Relaxed structures: amorphous Sn46In24Ge22Al8 oxide

A learned potential made each cell by melting and quenching, and DFT then relaxed it at 0 K.

A cell of the glass, with its volume free (Al3Ge8In9O66Sn16), relaxed in r2SCAN+rVV10:
102
Lattice="10.9858 0 0 0 10.9858 0 0 0 10.9858" pbc="T T T"
O 8.578 4.071 0.121
Sn 8.94 10.869 0.24
O 1.025 7.058 0.258
Sn 2.773 8.2 0.34
Ge 6.877 3.512 0.357
O 1.024 2.02 0.491
O 3.542 6.416 0.598
O 1.541 9.863 0.613
O 9.519 6.469 0.954
In 10.12 2.834 1.171
In 2.494 3.407 1.182
O 6.236 7.89 1.198
Sn 5.265 5.939 1.397
Ge 0.217 6.147 1.529
O 0.672 4.455 1.602
O 9.572 0.831 1.879
O 6.964 2.653 1.853
O 4.365 4.129 1.924
O 8.335 9.476 1.885
In 8.071 7.317 2.214
O 3.05 8.762 2.31
O 7.065 5.524 2.351
In 1.407 9.964 2.722
O 5.561 10.422 2.689
O 3.032 2.254 2.911
O 0.569 7.039 2.972
Ge 7.206 10.048 3.108
O 9.626 3.354 3.215
O 4.819 6.77 3.193
O 0.846 0.971 3.271
Sn 4.74 8.725 3.314
In 7.564 3.849 3.489
Ge 4.178 3.449 3.616
Sn 9.988 0.417 3.818
O 10.673 9.481 3.864
O 8.88 7.022 4.129
O 6.849 8.522 4.057
O 8.024 0.04 4.262
O 3.15 4.747 4.3
Al 2.206 1.499 4.354
O 5.655 4.061 4.375
O 2.562 10.652 4.517
Sn 10.821 7.379 4.806
In 4.877 5.995 5.062
O 3.846 2.147 5.17
O 1.25 2.815 5.243
Sn 10.26 3.433 5.194
O 4.118 8.415 5.152
O 9.761 1.509 5.413
O 8.409 4.259 5.43
O 0.275 5.298 5.448
Ge 7.889 7.715 5.551
O 1.419 8.115 5.718
Ge 2.693 9.308 5.674
O 6.751 2.085 5.85
Sn 2.098 4.563 5.979
O 5.426 10.784 6.034
O 6.645 6.509 6.13
Ge 5.093 1.483 6.218
In 7.535 0.037 6.388
O 9.565 7.655 6.375
O 3.366 6.089 6.471
O 7.476 8.938 6.787
Sn 7.701 3.436 7.142
O 2.701 10.086 7.215
O 5.805 4.237 7.435
O 9.42 10.699 7.353
O 9.757 3.115 7.453
O 2.784 3.471 7.508
O 4.603 7.86 7.932
O 4.926 1.67 8.009
O 7.664 1.55 8.228
O 1.611 5.734 8.223
Sn 6.174 6.218 8.165
Ge 3.196 6.697 8.176
In 9.191 8.822 8.208
O 7.967 5.101 8.381
Sn 9.804 1.314 8.485
Sn 4.057 9.798 8.586
O 0.785 1.667 8.672
Sn 4.418 3.501 8.806
O 5.981 10.291 8.789
In 1.206 3.654 8.991
O 4.37 5.596 8.993
O 10.092 7.23 9.131
O 2.22 7.87 9.235
Al 6.336 1.002 9.363
Al 0.726 6.649 9.496
O 7.159 7.288 9.493
O 3.202 0.264 9.673
O 10.56 10.603 9.849
O 10.898 4.982 9.944
Sn 8.976 5.739 9.999
O 5.928 2.596 10.098
O 2.963 3.439 10.164
O 8.464 9.224 10.181
Sn 1.363 0.443 10.268
O 9.225 1.74 10.403
O 4.437 8.987 10.458
Sn 6.475 9.049 10.5
O 6.133 5.025 10.819
O 6.899 0.139 10.931

A cell of the glass, with its volume free (Al2Ge8In8O65Sn17), relaxed in r2SCAN+rVV10:
100
Lattice="10.7538 0 0 0 10.7538 0 0 0 10.7538" pbc="T T T"
O 3.255 4.059 0.272
O 3.171 9.705 0.349
In 10.061 1.67 0.369
O 3.513 1.448 0.501
Sn 6.937 10.265 0.466
O 5.837 8.506 0.621
Sn 1.321 4.068 0.665
Ge 9.11 5.067 0.813
Sn 10.2 8.33 0.797
O 7.67 3.768 0.864
O 10.499 6.329 1.126
O 10.637 10.35 1.128
O 1.042 2.199 1.396
O 7.814 6.279 1.534
In 1.978 0.21 1.586
Sn 4.08 8.189 1.608
O 5.737 0.554 1.817
In 6.185 4.992 1.866
Ge 4.489 1.807 1.975
O 7.851 9.952 2.244
O 9.201 1.585 2.389
O 9.742 4.367 2.401
O 1.742 5.034 2.412
O 4.848 3.501 2.488
O 4.525 6.286 2.461
O 2.633 9.058 2.69
O 10.344 8.411 2.83
O 3.163 1.262 3.007
Sn 9.684 10.43 3.003
In 0.181 6.274 3.304
Ge 9.401 3.01 3.432
Sn 3.428 4.783 3.455
O 5.388 8.546 3.482
O 0.818 0.107 3.649
In 6.488 10.351 3.916
O 6.782 5.838 4.055
O 5.626 1.354 4.428
O 10.75 2.636 4.539
O 1.715 7.075 4.474
Ge 5.517 7.076 4.469
Sn 1.763 9.119 4.515
Sn 1.841 1.808 4.633
O 8.138 3.068 4.618
O 2.916 3.428 4.719
O 9.796 5.367 4.717
O 8.625 10.399 4.74
O 8.412 7.772 4.924
O 4.153 5.989 4.953
Ge 8.276 6.026 5.123
O 2.623 0.126 5.361
O 3.318 8.579 5.807
O 0.205 9.013 5.808
Ge 9.245 9.051 5.795
O 6.004 7.381 6.139
O 5.474 3.829 6.205
Sn 5.892 1.97 6.268
In 9.33 2.606 6.28
O 5.749 10.204 6.258
O 1.602 5.197 6.438
Sn 2.787 6.72 6.37
O 7.963 5.324 6.692
O 1.569 2.132 6.751
O 10.173 0.749 6.942
Sn 3.758 10.315 6.874
O 7.625 1.664 7.168
O 8.355 9.216 7.3
In 5.972 5.393 7.357
Sn 6.319 8.814 7.641
O 4.429 1.33 7.696
O 10.146 3.744 7.821
Sn 1.469 3.893 7.841
O 4.174 6.322 7.912
O 10.006 6.513 7.877
O 1.908 7.625 7.976
Ge 0.834 0.973 8.054
Al 8.992 5.14 8.229
O 2.116 10.466 8.227
In 8.591 0.265 8.402
O 3.555 3.92 8.401
O 4.377 9.116 8.383
O 6.732 7.137 8.585
O 7.51 3.98 8.69
Al 0.583 6.837 8.83
O 1.631 2.278 9.233
O 6.774 10.185 9.203
O 10.444 0.531 9.406
Sn 2.644 8.798 9.441
Sn 3.761 2.25 9.452
O 1.455 5.333 9.481
Sn 3.75 5.525 9.735
O 8.709 5.831 9.962
O 0.677 8.204 10.014
Ge 7.194 2.997 10.076
O 5.563 2.53 10.264
O 8.05 1.393 10.366
Sn 7.132 7.066 10.502
O 5.639 5.6 10.587
O 10.209 3.816 10.688
O 3.267 7.217 10.698
O 8.436 8.696 10.684

A cell of the glass, with its volume free (Al3Ge8In9O66Sn16), relaxed in r2SCAN+rVV10:
102
Lattice="10.9578 0 0 0 10.9578 0 0 0 10.9578" pbc="T T T"
O 4.968 1.608 0.096
O 8.974 5.64 0.144
O 2.176 5.627 0.239
Sn 5.198 3.666 0.309
Ge 3.615 6.609 0.398
Sn 10.119 8.918 0.643
O 6.629 10.245 0.601
O 0.048 4.337 0.831
O 1.317 1.588 0.895
In 1.938 3.6 0.887
O 6.796 7.282 1.071
O 0.688 10.203 1.096
O 3.269 10.496 1.124
O 6.632 4.456 1.371
O 2.567 7.92 1.356
O 10.741 7.192 1.649
Sn 5.099 0.356 1.672
O 3.793 3.891 1.842
Sn 9.318 4.477 1.846
O 4.612 6.433 1.918
Ge 1.95 0.353 2.034
O 9.398 2.51 2.09
Sn 7.07 9.03 2.246
Al 6.421 5.98 2.389
O 9.064 9.206 2.361
Ge 1.335 7.296 2.46
O 6.49 1.518 2.585
O 3.471 1.383 2.685
O 8.121 5.683 2.841
O 5.485 9.915 3.042
O 1.878 5.756 3.081
Sn 3.788 5.372 3.473
O 1.18 0.266 3.57
O 10.39 5.153 3.563
O 6.919 7.642 3.7
Ge 9.488 2.067 3.783
O 1.028 8.353 3.836
In 10.539 9.923 4.032
O 5.677 5.557 4.105
O 9.143 0.443 4.23
Ge 6.643 2.206 4.169
Ge 3.609 2.309 4.169
O 2.654 3.793 4.338
O 5.135 3.11 4.363
O 8.142 3.087 4.427
In 9.012 6.582 4.416
O 0.089 2.555 4.468
O 3.779 7.245 4.683
Sn 0.733 4.483 4.876
Sn 5.676 7.28 5.345
O 9.392 8.515 5.257
O 3.286 1.149 5.424
In 2.199 8.311 5.644
O 6.577 1.271 5.682
O 1.415 6.177 5.798
O 6.467 9.235 5.93
O 0.895 10.175 5.936
In 1.168 1.354 6.038
O 9.806 5.464 6.118
In 4.999 10.954 6.102
O 7.601 6.962 6.331
Ge 8.087 8.735 6.483
O 0.982 3.452 6.612
O 3.785 9.368 6.694
O 6.537 4.517 6.975
O 10.405 0.916 7.292
O 3.668 4.494 7.449
Sn 0.246 6.373 7.392
O 4.991 7.02 7.378
O 1.042 8.193 7.528
Sn 8.306 5.28 7.569
In 6.763 2.406 7.66
O 9.002 9.413 7.834
Sn 0.039 9.979 7.781
O 5.23 1.012 7.933
O 8.729 3.337 7.862
O 2.362 1.643 7.972
Sn 2.123 3.625 8.253
Sn 5.216 5.214 8.402
Al 9.57 1.931 8.494
Sn 4.61 8.735 8.45
O 9.622 6.419 8.59
O 6.489 9.189 8.711
O 8.005 1.041 8.829
O 1.033 5.201 8.793
O 7.038 6.109 9.13
Sn 3.841 1.284 9.309
O 5.786 3.433 9.319
O 3.7 10.266 9.438
O 0.932 10.624 9.442
O 10.656 2.182 9.786
Sn 7.746 10.269 9.795
O 3.048 3.083 10.048
O 3.644 7.789 9.965
O 0.382 8.093 10.199
O 4.715 5.502 10.392
O 8.505 8.362 10.432
In 0.131 6.024 10.553
Ge 7.737 6.767 10.604
In 2.178 9.273 10.603
Al 0.114 0.762 10.692
O 9.514 10.695 10.732

A cell of the glass, with its volume free (Al4Ge7In8O64Sn16), relaxed in r2SCAN+rVV10:
99
Lattice="10.9607 0 0 0 10.9607 0 0 0 10.9607" pbc="T T T"
O 10.858 1.813 0.121
O 8.516 10.311 0.227
O 0.111 9.667 0.328
Al 6.686 10.797 0.266
O 4.934 0.333 0.417
O 3.236 7.638 0.386
O 1.856 3.966 0.492
O 7.107 6.14 0.5
In 8.93 1.667 0.872
O 8.977 7.68 1.122
O 5.51 8.509 1.172
Sn 1.441 2.03 1.44
In 3.671 4.435 1.396
O 8.762 3.612 1.519
Sn 9.808 9.442 1.879
O 6.728 0.218 2.045
Sn 7.108 7.522 1.973
Ge 3.816 8.097 2.045
O 3.347 9.818 2.044
O 3.382 2.163 2.132
O 4.341 6.293 2.177
Sn 4.643 0.391 2.421
O 9.335 0.363 2.56
O 1.155 0.434 2.713
O 0.41 3.15 2.782
Ge 9.861 4.029 2.799
O 9.931 5.793 2.98
O 8.04 9.041 3.014
O 10.951 8.487 3.16
Al 7.826 10.772 3.37
O 3.046 4.473 3.457
O 6.333 6.79 3.604
O 5.425 1.818 3.704
O 3.242 7.829 3.765
Ge 10.466 7.092 4.079
O 5.07 10.255 4.135
Sn 3.917 2.921 4.348
O 9.148 3.432 4.313
Sn 4.096 6.068 4.257
Ge 1.344 0.573 4.432
O 5.263 4.526 4.839
O 2.595 1.642 4.963
O 7.825 0.216 5.081
O 0.841 6.785 5.125
O 9.113 7.373 5.229
O 10.769 1.12 5.255
In 3.791 9.139 5.33
Ge 10.337 2.856 5.439
In 7.093 6.727 5.445
O 1.858 10.101 5.352
In 5.822 0.657 5.61
O 0.775 3.816 5.656
O 4.927 7.234 5.898
O 3.019 5.555 6.066
O 4.838 2.386 6.259
O 7.572 4.91 6.344
O 10.608 9.413 6.473
Sn 1.087 5.491 6.597
In 9.208 0.431 6.732
Sn 5.863 3.995 6.706
O 5.102 9.98 6.81
O 9.403 2.606 6.928
O 2.656 8.429 7.062
O 7.372 7.832 7.16
Sn 9.458 7.884 7.237
Ge 1.324 9.716 7.171
O 10.243 5.966 7.437
O 7.002 0.701 7.634
Sn 3.765 6.741 7.583
O 1.73 0.38 7.784
Sn 6.61 9.528 7.949
In 8.849 4.342 8.007
O 4.935 5.133 8.028
O 8.608 9.794 7.967
O 6.85 3.32 8.421
O 1.978 6.01 8.457
O 1.017 3.419 8.57
O 10.072 0.683 8.788
O 0.603 9.048 8.751
O 4.68 1.379 8.95
Ge 6.354 1.728 8.955
O 7.735 5.782 9.064
Sn 0.869 1.551 9.187
O 4.926 7.315 9.242
O 9.286 7.896 9.316
Sn 9.809 9.843 9.674
Sn 5.936 5.535 9.836
O 3.381 9.673 9.799
O 9.874 4.562 9.929
Sn 0.951 4.889 9.937
O 6.185 9.595 9.886
Al 3.757 0.411 10.071
O 7.248 1.4 10.444
Al 4.656 8.628 10.443
In 1.582 8.413 10.459
O 2.291 1.227 10.586
Sn 9.106 6.338 10.58
O 4.898 4.211 10.771
O 0.356 6.611 10.776

A cell of the glass, with its volume free (Al2Ge8In8O63Sn16), relaxed in r2SCAN+rVV10:
97
Lattice="10.6864 0 0 0 10.6864 0 0 0 10.6864" pbc="T T T"
Ge 5.258 1.918 0.024
O 1.635 5.644 0.077
O 7.944 8.748 0.373
Sn 1.705 1.208 0.548
Sn 9 1.312 0.627
Sn 10.363 4.354 0.607
O 6.907 6.385 0.558
Sn 5.334 5.232 0.706
O 2.349 9.861 0.945
O 10.672 0.244 1.013
O 3.57 4.325 0.983
Sn 0.515 8.922 1.45
O 9.848 5.991 1.532
O 5.791 1.474 1.64
O 4.153 6.715 1.61
Ge 2.501 5.795 1.705
Sn 8.304 7.156 1.727
O 9.609 2.833 1.917
O 1.856 7.542 1.928
Sn 3.833 8.687 2.026
O 8.196 0.569 2.309
O 1.261 4.534 2.26
O 5.775 9.154 2.339
O 9.509 8.666 2.509
O 1.606 1.797 2.649
O 5.908 4.675 2.67
Ge 6.8 10.387 2.914
O 3.454 10.588 3.137
Sn 5.891 2.783 3.153
O 8.017 6.552 3.546
O 0.66 9.815 3.454
O 3.096 5.441 3.597
Ge 1.814 0.373 3.686
Sn 2.125 3.596 3.816
In 9.381 2.502 3.933
O 4.03 2.575 3.89
O 3.351 8.243 4.006
O 6.176 0.94 4.081
Ge 9.485 9.62 4.087
O 7.651 9.421 4.174
O 7.498 3.396 4.304
Sn 6.887 5.37 4.592
Ge 3.819 6.693 4.62
O 5.576 6.921 4.634
O 9.505 0.602 4.849
Sn 4.315 0.656 4.811
O 0.338 3.374 4.784
O 2.297 0.938 5.294
O 9.775 8.573 5.415
O 2.598 3.939 5.76
In 6.787 8.36 5.863
O 4.946 9.813 5.915
O 5.371 4.543 6.019
O 7.662 6.446 6.192
O 4.774 1.773 6.446
O 3.451 6.581 6.359
O 1.64 9.458 6.644
Ge 3.905 3.313 6.742
Al 0.087 8.622 6.796
In 0.624 3.666 6.928
In 8.965 0.55 7.096
In 3.527 8.525 7.076
O 9.278 4.183 7.222
O 7.286 9.918 7.17
O 0.058 1.608 7.288
O 7.309 1.81 7.366
O 10.66 7.003 7.429
Sn 1.766 0.604 7.546
Sn 5.755 0.41 7.667
Sn 5.268 5.77 7.725
O 5.526 7.794 7.672
O 2.558 2.412 7.788
Sn 8.827 6.066 7.85
O 10.002 9.614 8.008
O 1.669 4.97 8.225
O 3.842 10.323 8.243
O 4.395 4.004 8.297
O 7.068 5.238 8.502
In 7.724 3.316 8.644
O 8.124 7.809 8.722
O 2.419 8.065 8.958
Sn 0.981 6.649 9.175
O 1.696 0.112 9.484
O 6.002 0.837 9.595
O 9.936 5.567 9.561
Ge 9.081 9.097 9.57
O 8.7 0.183 9.692
In 2.719 3.892 9.692
O 4.786 6.22 9.661
Al 3.031 9.544 9.795
In 6.174 7.938 9.91
O 8.947 2.998 10.235
O 10.581 8.309 10.308
O 0.974 2.923 10.524
O 6.033 3.482 10.478
O 3.509 1.89 10.575
O 4.501 9.034 10.678

A cell of the glass, with its volume free (Al3Ge7In9O64Sn16), relaxed in r2SCAN+rVV10:
99
Lattice="10.763 0 0 0 10.763 0 0 0 10.763" pbc="T T T"
Sn 10 1.182 0.204
In 9.705 8.149 0.239
Ge 2.287 5.355 0.286
O 6.384 6.772 0.278
Ge 5.45 0.228 0.52
Sn 4.535 3.423 0.667
O 2.266 10.585 0.724
O 8.684 5.06 0.84
O 2.29 7.446 0.793
O 4.028 5.454 0.875
O 5.863 1.797 1.137
Sn 4.511 7.394 1.113
O 9.847 10.222 1.225
O 4.811 9.545 1.423
O 6.379 4.296 1.542
O 10.237 2.437 1.729
Sn 10.488 4.587 1.65
O 10.527 6.742 1.689
O 8.336 8.164 1.81
O 1.69 5.06 2.022
Sn 7.449 6.361 1.96
Ge 2.245 10.585 2.438
O 6.936 10.572 2.407
O 4.15 3.029 2.55
Sn 1.497 7.138 2.704
O 5.853 7.342 2.769
Sn 8.703 9.884 2.871
O 3.471 7.337 3.049
Ge 5.797 3.386 3.127
O 1.27 9.218 3.133
O 1.606 1.287 3.203
O 3.79 0.055 3.375
Sn 5.455 9.675 3.4
Al 10.742 1.997 3.504
O 10.294 3.837 3.631
O 7.377 2.833 3.717
O 8.288 5.816 3.7
O 9.906 0.402 3.906
O 5.353 4.976 3.974
Al 4.737 6.75 4.166
O 0.75 6.48 4.416
O 8.377 8.771 4.551
O 5.108 2.598 4.835
Sn 8.525 4.109 4.812
In 3.083 1.508 4.907
O 2.777 3.599 4.921
O 5.251 8.322 4.955
O 6.337 10.595 5.01
In 9.512 7.01 5.149
In 0.493 9.906 5.143
O 0.583 2.311 5.321
Ge 4.369 4.241 5.387
In 0.999 4.606 5.468
O 3.901 5.993 5.586
O 2.448 10.351 5.635
In 6.739 1.667 5.76
O 8.73 2.275 5.869
O 9.761 5.093 6.024
O 6.956 4.463 6.106
Sn 6.91 8.961 6.095
O 10.602 8.335 6.3
O 7.769 7.141 6.605
Ge 10.278 1.843 6.655
O 4.358 0.929 6.755
O 10.664 0.178 6.895
Sn 3.636 9.789 7.146
O 4.512 3.972 7.164
O 8.03 10.215 7.246
O 1.758 4.682 7.433
Ge 7.111 5.635 7.408
O 2.883 7.954 7.544
O 5.547 9.209 7.595
In 3.565 5.942 7.673
O 6.582 1.884 7.873
In 9.856 9.181 8.026
O 10.325 2.842 8.063
O 5.661 6.361 8.104
Sn 4.602 2.288 8.276
O 2.626 2.033 8.454
O 8.027 4.996 8.763
O 2.528 10.131 8.834
Sn 7.67 0.598 8.893
Sn 1.239 3.454 8.956
In 6.341 8.056 9.312
O 8.436 8.178 9.317
O 9.497 0.086 9.375
O 2.514 6.158 9.455
Sn 2.344 8.207 9.548
O 0.383 8.442 9.557
O 5.552 3.572 9.704
Al 2.447 0.773 9.911
O 4.333 8.206 10.037
O 4.268 1.029 10.082
O 6.582 10.254 10.137
O 0.942 1.717 10.18
O 8.27 2.17 10.266
Sn 7.444 4.014 10.367
O 2.792 3.656 10.473
O 0.526 4.707 10.477
